Relaxed structures: R-3m LiCoO2(0001) on P312 SrGeTeO6(0001)

6 cells of LiCoO2(0001) on 2 of SrGeTeO6(0001), with [1-100] along [2-1-10]; the film is strained by +4.4% and +4.4% in the plane and −3.0% along its normal. The learned potential PET-MAD placed the film on the substrate, for up to three pairs of terminations. DFT then relaxed up to 6 Å on each side of the interface, with the rest of the substrate held and the rest of the film rigid, and the same atoms of each slab alone.

The interface (24 Co, 8 Ge, 24 Li, 96 O, 8 Sr and 8 Te atoms), relaxed in r2SCAN+rVV10:
168
Lattice="-2.5336 4.3884 0 -7.6009 -4.3884 0 0 0 53.76" pbc="T T F"
Sr -10.077 -0.023 7.367
O -9.118 -1.751 8.522
O -7.127 -0.027 8.492
O -4.064 1.725 8.534
O -6.67 -2.678 8.565
O -4.068 -1.63 8.575
O -1.886 -0.025 8.596
Te -7.565 1.483 9.605
Ge -5.075 2.885 9.619
Ge -7.582 -1.424 9.657
Te -2.56 1.442 9.679
O -8.542 -2.694 10.716
O -6.032 -1.638 10.702
O -3.134 -0.051 10.737
O -8.235 0.005 10.709
O -5.984 1.631 10.72
O -3.509 2.743 10.74
Sr -7.599 -4.38 12.356
Sr -5.067 -0.01 12.355
O -6.648 -2.711 13.979
O -9.159 -1.664 13.979
O -4.092 -1.664 13.979
O -6.996 -0.013 13.979
O -1.929 -0.013 13.979
O -4.114 1.677 13.979
Te -5.067 -2.926 15.054
Ge -7.601 -1.463 15.054
Ge -2.534 -1.463 15.054
Te -2.534 1.463 15.054
O -8.554 -2.711 16.128
O -6.043 -1.664 16.128
O -8.206 -0.013 16.128
O -3.139 -0.013 16.128
O -6.02 1.677 16.128
O -3.509 2.724 16.128
Sr -5.067 0 17.752
Sr 0 0 17.752
O -6.648 -2.711 19.376
O -9.159 -1.664 19.376
O -4.092 -1.664 19.376
O -6.996 -0.013 19.376
O -1.929 -0.013 19.376
O -4.114 1.677 19.376
Te -5.067 -2.926 20.451
Ge -7.601 -1.463 20.451
Ge -2.534 -1.463 20.451
Te -2.534 1.463 20.451
O -8.554 -2.711 21.526
O -6.043 -1.664 21.526
O -8.206 -0.013 21.526
O -3.139 -0.013 21.526
O -6.02 1.677 21.526
O -3.509 2.724 21.526
Sr -5.061 0.033 23.144
Sr -0.017 -0.005 23.152
O -4.116 -1.651 24.73
O -6.682 -2.723 24.787
O -9.157 -1.606 24.818
O -6.982 -0.038 24.785
O -1.938 0.051 24.773
O -4.111 1.74 24.762
Ge -2.546 -1.41 25.811
Te -7.609 1.456 25.815
Ge -7.613 -1.465 25.888
Te -2.546 1.522 25.888
O -3.167 0.012 26.888
O -6.047 1.753 26.887
O -3.567 2.764 26.949
O -8.575 -2.672 26.99
O -6.068 -1.725 26.957
O -8.131 0.008 26.99
Sr -5.101 0.059 28.359
Li -3.552 3.714 28.685
Li -5.749 -3.19 28.844
Li -8.37 -1.808 28.816
O -7.284 -2.951 29.996
O -7.272 -0.037 29.999
O -2.233 2.905 30.026
O -4.743 -1.554 30.087
O -2.206 -0.067 30.094
O -4.719 1.45 30.167
Co -6.438 -1.508 31.01
Co -8.982 -0.041 30.996
Co -6.426 1.417 31.045
Co -1.38 1.41 31.002
Co -3.878 -0.051 31.06
Co -3.899 2.885 31.06
O -5.614 -2.974 31.985
O -8.138 -1.49 31.965
O -3.053 -1.518 32.037
O -5.596 -0.061 32.01
O -0.507 -0.018 31.989
O -3.023 1.407 32.018
Li -7.277 -2.971 33.27
Li -4.756 -1.5 33.286
Li -7.283 -0.044 33.273
Li -2.209 -0.029 33.296
Li -4.753 1.424 33.296
Li -2.196 2.885 33.28
O -6.435 -1.501 34.568
O -8.969 -0.038 34.568
O -3.901 -0.038 34.568
O -6.435 1.424 34.568
O -1.368 1.424 34.568
O -3.901 2.887 34.568
Co -5.591 -2.964 35.539
Co -8.125 -1.501 35.539
Co -3.058 -1.501 35.539
Co -5.591 -0.039 35.539
Co -0.524 -0.039 35.539
Co -3.058 1.424 35.539
O -7.281 -2.965 36.509
O -4.748 -1.502 36.509
O -7.281 -0.04 36.509
O -2.214 -0.04 36.509
O -4.748 1.423 36.509
O -2.214 2.886 36.509
Li -6.436 -1.501 37.779
Li -8.969 -0.039 37.779
Li -3.902 -0.039 37.779
Li -6.436 1.424 37.779
Li -1.369 1.424 37.779
Li -3.902 2.887 37.779
O -5.59 -2.964 39.047
O -8.124 -1.501 39.047
O -3.057 -1.501 39.047
O -5.59 -0.038 39.047
O -0.523 -0.038 39.047
O -3.057 1.424 39.047
Co -7.28 -2.964 40.018
Co -4.747 -1.501 40.018
Co -7.28 -0.039 40.018
Co -2.213 -0.039 40.018
Co -4.747 1.424 40.018
Co -2.213 2.887 40.018
O -6.437 -1.502 40.988
O -8.97 -0.04 40.988
O -3.903 -0.04 40.988
O -6.437 1.423 40.988
O -1.369 1.423 40.988
O -3.903 2.886 40.988
Li -5.589 -2.961 42.29
Li -8.122 -1.501 42.274
Li -3.055 -1.499 42.29
Li -5.588 -0.038 42.274
Li -0.521 -0.036 42.29
Li -3.055 1.425 42.274
O -7.27 -2.981 43.564
O -4.737 -1.518 43.564
O -2.203 -0.055 43.564
O -7.293 -0.017 43.583
O -4.759 1.445 43.583
O -2.225 2.908 43.583
Co -6.444 -1.488 44.511
Co -3.91 -0.026 44.511
Co -1.377 1.437 44.511
Co -8.964 -0.05 44.571
Co -6.431 1.413 44.571
Co -3.897 2.876 44.571
O -5.615 -2.927 45.538
O -8.112 -1.525 45.474
O -3.081 -1.465 45.538
O -5.579 -0.062 45.474
O -0.548 -0.002 45.538
O -3.045 1.401 45.474
Li -7.301 -2.929 46.385
Li -4.768 -1.466 46.385
Li -2.234 -0.003 46.385

The strained slab of R-3m LiCoO2(0001) alone (24 Co, 24 Li and 48 O atoms), relaxed in r2SCAN+rVV10:
96
Lattice="-2.5336 4.3884 0 -7.6009 -4.3884 0 0 0 30.24" pbc="T T F"
Li -5.579 -2.95 6.518
Li -3.045 -1.487 6.518
Li -0.511 -0.024 6.518
O -7.261 -2.961 7.366
O -4.728 -1.499 7.366
O -7.295 0.024 7.424
O -2.194 -0.036 7.366
O -4.762 1.486 7.424
O -2.228 2.949 7.424
Co -6.445 -1.45 8.342
Co -3.911 0.013 8.342
Co -1.377 1.476 8.342
Co -8.963 -0.013 8.391
Co -6.43 1.45 8.391
Co -3.896 2.913 8.391
O -5.602 -2.91 9.349
O -8.117 -1.48 9.329
O -3.068 -1.448 9.349
O -5.583 -0.017 9.329
O -0.534 0.015 9.349
O -3.049 1.446 9.329
Li -7.281 -2.927 10.615
Li -4.748 -1.464 10.615
Li -7.285 0.005 10.635
Li -2.214 -0.001 10.615
Li -4.751 1.468 10.635
Li -2.217 2.93 10.635
O -6.436 -1.461 11.911
O -8.97 0.001 11.911
O -3.903 0.001 11.911
O -6.436 1.464 11.911
O -1.369 1.464 11.911
O -3.903 2.927 11.911
Co -5.593 -2.924 12.882
Co -8.127 -1.461 12.882
Co -3.059 -1.462 12.882
Co -5.593 0.001 12.882
Co -0.526 0.001 12.882
Co -3.059 1.464 12.882
O -7.283 -2.925 13.852
O -4.749 -1.462 13.852
O -7.283 0 13.852
O -2.216 0 13.852
O -4.749 1.463 13.852
O -2.216 2.926 13.852
Li -6.437 -1.462 15.122
Li -8.971 0.001 15.122
Li -3.904 0.001 15.122
Li -6.437 1.464 15.122
Li -1.37 1.464 15.122
Li -3.904 2.927 15.122
O -5.592 -2.924 16.39
O -8.126 -1.461 16.39
O -3.058 -1.461 16.39
O -5.592 0.001 16.39
O -0.525 0.001 16.39
O -3.058 1.464 16.39
Co -7.282 -2.924 17.361
Co -4.748 -1.462 17.361
Co -7.282 0.001 17.361
Co -2.215 0.001 17.361
Co -4.748 1.464 17.361
Co -2.215 2.927 17.361
O -6.438 -1.462 18.332
O -8.972 0 18.332
O -3.905 0 18.332
O -6.438 1.463 18.332
O -1.371 1.463 18.332
O -3.905 2.926 18.332
Li -5.59 -2.921 19.634
Li -8.123 -1.461 19.617
Li -3.057 -1.459 19.634
Li -5.59 0.002 19.617
Li -0.523 0.004 19.634
Li -3.056 1.464 19.617
O -7.272 -2.941 20.907
O -4.738 -1.478 20.907
O -7.294 0.022 20.926
O -2.204 -0.015 20.907
O -4.761 1.485 20.926
O -2.227 2.948 20.926
Co -6.445 -1.449 21.854
Co -8.966 -0.01 21.914
Co -3.912 0.014 21.854
Co -6.432 1.453 21.914
Co -1.378 1.477 21.854
Co -3.899 2.916 21.914
O -8.114 -1.485 22.818
O -5.58 -0.022 22.818
O -3.047 1.441 22.818
O -5.616 -2.888 22.881
O -3.083 -1.425 22.881
O -0.549 0.038 22.881
Li -7.303 -2.889 23.728
Li -4.769 -1.426 23.728
Li -2.236 0.037 23.728
